Relaxed crystal structures

NaInTe2 (Ibam), no spin, relaxed in r2SCAN+rVV10:
{"group": "Ibam", "cell": {"a": 8.589, "b": 8.011, "c": 7.197}, "sites": [["Na", "4a", 0, 0, 0.25], ["In", "4b", 0.5, 0, 0.25], ["Te", "8j", 0.1757, 0.6951, 0]]}

InGaP2 (R3m), relaxed in r2SCAN+rVV10:
{"group": "R3m", "cell": {"a": 4, "c": 19.702}, "sites": [["In", "3a", 0, 0, 0], ["Ga", "3a", 0, 0, 0.4995], ["P", "3a", 0, 0, 0.1292], ["P", "3a", 0, 0, 0.6185]]}

RbInTe2 (I4/mcm), relaxed in r2SCAN+rVV10:
{"group": "I4/mcm", "cell": {"a": 8.817, "c": 7.39}, "sites": [["Rb", "4a", 0, 0, 0.25], ["In", "4b", 0, 0.5, 0.25], ["Te", "8h", 0.1717, 0.6717, 0]]}
